Relaxed crystal structures

LaGdAl2O6 (Pmn21), relaxed in r2SCAN:
{"group": "Pmn2_1", "cell": {"a": 7.511, "b": 5.324, "c": 5.328}, "sites": [["Gd", "2a", 0, 0.7754, 0.995], ["La", "2a", 0, 0.2609, 0.5055], ["Al", "4b", 0.25, 0.7478, 0.5039], ["O", "2a", 0, 0.239, 0.0553], ["O", "2a", 0, 0.7458, 0.4333], ["O", "4b", 0.2203, 0.0122, 0.7428], ["O", "4b", 0.2146, 0.5245, 0.7789]]}

LaGdBe2O5 (P-1), relaxed in r2SCAN:
{"group": "P-1", "cell": {"a": 5.229, "b": 5.191, "c": 7.288, "alpha": 89.31, "beta": 90.37, "gamma": 87.92}, "sites": [["Gd", "2i", 0.2238, 0.3058, 0.6882], ["La", "2i", 0.7006, 0.777, 0.8051], ["Be", "2i", 0.809, 0.2529, 0.0264], ["Be", "2i", 0.7529, 0.1887, 0.4678], ["O", "1a", 0, 0, 0], ["O", "1b", 0, 0, 0.5], ["O", "1c", 0, 0.5, 0], ["O", "1f", 0.5, 0, 0.5], ["O", "2i", 0.7479, 0.2631, 0.2483], ["O", "2i", 0.5501, 0.2459, 0.9052], ["O", "2i", 0.7658, 0.4491, 0.5798]]}

LaGdCo2O6 (Pmn21), relaxed in r2SCAN:
{"group": "Pmn2_1", "cell": {"a": 7.55, "b": 5.382, "c": 5.346}, "sites": [["Gd", "2a", 0, 0.7975, 0.992], ["La", "2a", 0, 0.2785, 0.5078], ["Co", "4b", 0.2494, 0.7465, 0.5035], ["O", "2a", 0, 0.2294, 0.0658], ["O", "2a", 0, 0.7407, 0.4193], ["O", "4b", 0.2136, 0.027, 0.7252], ["O", "4b", 0.2069, 0.54, 0.7955]]}

LaGdO3 (R3c), relaxed in r2SCAN:
{"group": "R3c", "cell": {"a": 6.069, "c": 15.294}, "sites": [["La", "6a", 0, 0, 0.286], ["Gd", "6a", 0, 0, 0.0106], ["O", "18b", 0.0588, 0.3663, 0.0732]]}
